Relaxed structures: Ag(001) on Al2O3(100) (β-gallia structure)

The metal film is strained to fit the substrate, and the learned potential PET-MAD placed it. DFT then relaxed the substrate's upper half and the film's two nearest planes, with the rest of the film rigid.

The substrate's slab alone (40 Al and 60 O atoms), relaxed in r2SCAN+rVV10:
100
Lattice="2.9048 5.6114 0 -11.6193 5.6114 0 0 0 29.7726" pbc="T T F"
O 0 0.238 5.529
O -2.905 2.686 5.5
O 0 2.686 5.5
O -8.714 5.85 5.529
O -5.81 5.85 5.529
O -2.905 5.85 5.529
O 0 5.85 5.529
O -8.714 8.297 5.5
O -5.81 8.297 5.5
O -2.905 8.297 5.5
Al -1.452 1.467 5.748
Al -10.167 7.078 5.748
Al -7.262 7.078 5.748
Al -4.357 7.078 5.748
Al -1.452 7.078 5.748
Al -8.715 4.261 6.349
Al -5.81 4.261 6.349
Al -2.905 4.261 6.349
Al 0 4.261 6.349
Al -8.715 9.873 6.349
O -7.262 4.24 7.364
O -4.357 4.24 7.364
O -1.453 4.24 7.364
O 1.452 4.24 7.364
O -7.262 9.852 7.364
O -1.453 1.496 7.562
O -10.167 7.108 7.562
O -7.262 7.108 7.562
O -4.357 7.108 7.562
O -1.453 7.108 7.562
Al -2.905 1.459 8.522
Al 0 1.459 8.522
Al -8.715 7.07 8.522
Al -5.81 7.07 8.522
Al -2.905 7.07 8.522
Al -7.262 4.338 9.262
Al -4.357 4.338 9.262
Al -1.452 4.338 9.262
Al 1.452 4.338 9.262
O -8.714 5.516 9.298
O -5.81 5.516 9.298
O -2.905 5.516 9.298
O 0 5.516 9.298
Al -7.262 9.95 9.262
O -8.714 11.127 9.298
O -5.81 2.982 9.437
O -2.905 2.982 9.437
O 0 2.982 9.437
O -8.714 8.594 9.437
O -5.81 8.594 9.437
O -7.262 4.164 11.191
O -4.357 4.164 11.191
O -1.453 4.164 11.191
O 1.452 4.164 11.191
O -7.262 9.776 11.191
O -1.453 1.654 11.305
O -10.167 7.266 11.305
O -7.263 7.266 11.305
O -4.358 7.266 11.305
O -1.453 7.266 11.305
Al -5.81 2.824 11.384
Al -2.905 2.824 11.384
Al -0.001 2.824 11.384
Al -8.715 8.435 11.384
Al -5.81 8.435 11.384
Al -10.166 5.706 12.082
Al -7.262 5.706 12.082
Al -4.357 5.706 12.082
Al -1.452 5.706 12.082
Al 1.453 5.706 12.082
O 0 0.058 13.048
O -8.714 5.669 13.048
O -5.809 5.669 13.048
O -2.904 5.669 13.048
O 0 5.669 13.048
O -5.81 2.916 13.268
O -2.905 2.916 13.268
O -0.001 2.916 13.268
O -8.715 8.527 13.268
O -5.81 8.527 13.268
Al -4.358 2.897 14.28
Al -1.453 2.897 14.28
Al 1.452 2.897 14.28
Al -7.263 8.509 14.28
Al -4.358 8.509 14.28
Al 0 0.082 14.865
Al -8.715 5.693 14.865
Al -5.81 5.693 14.865
Al -2.905 5.693 14.865
Al 0 5.693 14.865
O -1.453 1.308 15.093
O -7.262 4.475 15.118
O -4.357 4.475 15.118
O -1.452 4.475 15.118
O 1.452 4.475 15.118
O -10.167 6.919 15.093
O -7.262 6.919 15.093
O -4.357 6.919 15.093
O -1.453 6.919 15.093
O -7.262 10.086 15.118

The strained film alone (40 Ag atoms), relaxed in r2SCAN+rVV10:
40
Lattice="2.9048 5.6114 0 -11.6193 5.6114 0 0 0 29.7726" pbc="T T F"
Ag -0.983 2.669 17.392
Ag -5.05 3.23 17.392
Ag 1.34 4.352 17.392
Ag -2.726 4.914 17.392
Ag -6.793 5.475 17.392
Ag -10.86 6.036 17.392
Ag -0.403 6.597 17.392
Ag -4.469 7.158 17.392
Ag -8.536 7.719 17.392
Ag -6.212 9.403 17.392
Ag -1.273 0.705 19.432
Ag 1.051 2.389 19.432
Ag -3.016 2.95 19.432
Ag -7.083 3.511 19.432
Ag -0.692 4.633 19.432
Ag -4.759 5.194 19.432
Ag -8.826 5.755 19.432
Ag -2.435 6.878 19.432
Ag -6.502 7.439 19.432
Ag -8.245 9.684 19.432
Ag -0.981 2.671 21.493
Ag -5.048 3.232 21.493
Ag 1.343 4.355 21.493
Ag -2.724 4.916 21.493
Ag -6.791 5.477 21.493
Ag -10.858 6.038 21.493
Ag -0.4 6.599 21.493
Ag -4.467 7.16 21.493
Ag -8.534 7.721 21.493
Ag -6.21 9.405 21.493
Ag -1.272 0.707 23.531
Ag 1.052 2.391 23.531
Ag -3.014 2.952 23.531
Ag -7.081 3.513 23.531
Ag -0.691 4.635 23.531
Ag -4.757 5.196 23.531
Ag -8.824 5.757 23.531
Ag -2.434 6.88 23.531
Ag -6.5 7.441 23.531
Ag -8.243 9.685 23.531
